Relaxed point defects in GeMg2Se3 (P-3m1)

Each is one defect in a periodic cell, named by the atoms that it adds and removes. Nearby atoms may have rearranged, and its site needn't be the most stable one. Unless it was free, the lattice is the bulk crystal's, which may come from another functional.

One interstitial H atom (Ge9HMg18Se27, charge +1), relaxed in r2SCAN:
55
Lattice="-11.7653 0 0 -5.8826 -10.189 0 -5.8826 3.3963 9.6095" pbc="T T T"
Ge -11.768 -6.821 0.027
Ge -13.756 -3.352 0.071
Ge -9.776 -3.351 0.07
H -5.906 -7.385 0.557
Se -13.703 -7.904 1.639
Se -9.83 -7.904 1.638
Se -15.687 -4.539 1.65
Se -7.847 -4.539 1.649
Se -13.732 -1.152 1.647
Se -9.802 -1.151 1.648
Se -11.768 -4.524 1.656
Se -5.884 -1.125 1.669
Se -17.648 -8 1.918
Mg -13.715 -5.65 3.242
Mg -9.817 -5.65 3.242
Mg -15.691 -2.285 3.213
Mg -11.766 -2.271 3.231
Mg -7.84 -2.286 3.213
Mg -9.677 1.104 3.243
Mg -5.883 1.126 3.224
Mg -2.085 1.106 3.243
Mg -17.648 -5.638 3.271
Se -11.764 0.042 4.728
Se -15.673 -6.812 4.797
Se -11.766 -6.81 4.803
Se -7.858 -6.811 4.798
Se -17.648 -3.405 4.82
Se -13.729 -3.394 4.797
Se -9.801 -3.393 4.796
Se -15.691 -0.019 4.818
Se -7.839 -0.019 4.818
Mg -15.666 -4.587 6.347
Mg -7.863 -4.586 6.348
Mg -13.674 -1.139 6.348
Mg -9.853 -1.138 6.349
Mg -5.884 -1.122 6.304
Mg -13.738 -7.917 6.378
Mg -9.792 -7.917 6.377
Mg -11.764 -4.541 6.383
Mg -11.764 2.246 6.366
Se -17.645 -5.686 7.942
Se -13.728 -5.688 7.947
Se -9.797 -5.688 7.947
Se -15.693 -2.302 7.93
Se -11.761 -2.252 7.909
Se -7.834 -2.304 7.932
Se -13.726 1.109 7.943
Se -9.799 1.11 7.942
Se -5.88 1.133 7.962
Ge -21.327 -3.333 9.488
Ge -13.974 -3.334 9.485
Ge -17.647 3.264 9.547
Ge -11.765 -0.044 9.587
Ge -13.7 3.356 9.567
Ge -9.83 3.354 9.567

One interstitial H atom (Ge9HMg18Se27, charge -1), loosely relaxed in r2SCAN:
55
Lattice="-11.7653 0 0 -5.8826 -10.189 0 -5.8826 3.3963 9.6095" pbc="T T T"
Ge -3.923 -0.048 0.038
Ge -15.693 -7.015 0.698
Se -13.305 -7.892 1.582
Se -9.811 -7.904 1.64
Se -6.319 -7.89 1.579
Se -15.694 -4.592 1.719
Se -11.743 -4.478 1.651
Se -7.878 -4.478 1.65
Se -13.762 -1.147 1.669
Se -5.854 -1.146 1.669
Se -9.808 -0.98 1.687
H -15.686 -7.5 2.254
Mg -9.807 -5.64 3.224
Mg -11.757 -2.234 3.205
Mg -7.857 -2.235 3.205
Mg -5.956 -5.651 3.252
Mg -13.66 -5.649 3.254
Mg -15.689 -2.267 3.265
Mg -9.803 1.117 3.34
Mg -5.796 1.098 3.27
Mg -2.053 1.097 3.269
Se -15.687 -6.757 4.844
Se -11.754 -6.767 4.826
Se -7.858 -6.768 4.826
Se -13.71 -3.386 4.792
Se -9.807 -3.372 4.798
Se -5.902 -3.389 4.792
Se -11.789 0.034 4.793
Se -7.821 0.032 4.794
Se -3.924 0.031 4.817
Mg -17.646 -7.925 6.38
Mg -13.73 -7.924 6.38
Mg -9.806 -7.908 6.418
Mg -15.687 -4.487 6.375
Mg -11.73 -4.515 6.435
Mg -7.88 -4.516 6.434
Mg -13.659 -1.155 6.4
Mg -9.805 -1.176 6.434
Mg -5.949 -1.155 6.4
Se -15.687 -2.105 7.782
Se -9.804 -5.751 7.938
Se -17.629 -5.657 7.923
Se -13.741 -5.657 7.923
Se -11.775 -2.237 7.912
Se -7.834 -2.238 7.913
Se -9.804 1.116 7.937
Se -13.692 1.133 7.951
Se -5.917 1.135 7.952
Ge -19.594 -0.088 9.538
Ge -15.689 -0.093 9.501
Ge -11.788 -0.089 9.538
Ge -19.595 -6.784 9.594
Ge -11.784 -6.781 9.594
Ge -17.595 -3.439 9.581
Ge -13.788 -3.441 9.578

One interstitial H atom (Ge9HMg18Se27, atomic moments summing to 0.7 μB), loosely relaxed in r2SCAN:
55
Lattice="-11.7653 0 0 -5.8826 -10.189 0 -5.8826 3.3963 9.6095" pbc="T T T"
Ge -11.649 -6.777 0.052
Ge -7.967 -6.778 0.052
Ge -15.687 -7.066 0.484
Se -13.312 -7.807 1.58
Se -9.807 -7.828 1.633
Se -6.306 -7.807 1.581
Se -15.69 -4.596 1.715
Se -11.731 -4.49 1.655
Se -7.885 -4.49 1.656
Se -13.759 -1.131 1.687
Se -9.806 -1.064 1.685
Se -5.854 -1.13 1.687
H -15.69 -7.999 1.892
Mg -15.689 -2.277 3.243
Mg -11.759 -2.225 3.217
Mg -7.852 -2.227 3.216
Mg -13.668 -5.64 3.252
Mg -9.806 -5.625 3.273
Mg -5.945 -5.64 3.252
Mg -13.782 1.105 3.28
Mg -5.83 1.106 3.279
Mg -9.804 1.049 3.366
Se -15.687 -6.805 4.757
Se -11.745 -6.765 4.848
Se -7.868 -6.766 4.848
Se -13.716 -3.394 4.782
Se -9.807 -3.361 4.821
Se -5.896 -3.394 4.782
Se -11.792 0.039 4.807
Se -7.82 0.038 4.808
Se -3.924 0.032 4.821
Mg -21.572 -7.896 6.435
Mg -17.644 -7.896 6.383
Mg -13.734 -7.896 6.383
Mg -15.689 -4.492 6.356
Mg -11.752 -4.508 6.443
Mg -7.861 -4.508 6.443
Mg -13.658 -1.143 6.399
Mg -5.952 -1.143 6.399
Mg -9.806 -1.181 6.46
Se -15.688 -2.101 7.781
Se -17.614 -5.632 7.926
Se -13.762 -5.631 7.927
Se -11.802 -2.225 7.923
Se -7.809 -2.226 7.924
Se -9.806 1.136 7.949
Se -21.571 -5.686 8
Se -13.703 1.171 7.969
Se -5.91 1.172 7.968
Ge -15.692 -0.01 9.547
Ge -19.614 -0.103 9.588
Ge -11.767 -0.105 9.587
Ge -9.807 3.326 9.608
Ge -13.67 3.379 9.596
Ge -5.942 3.38 9.597
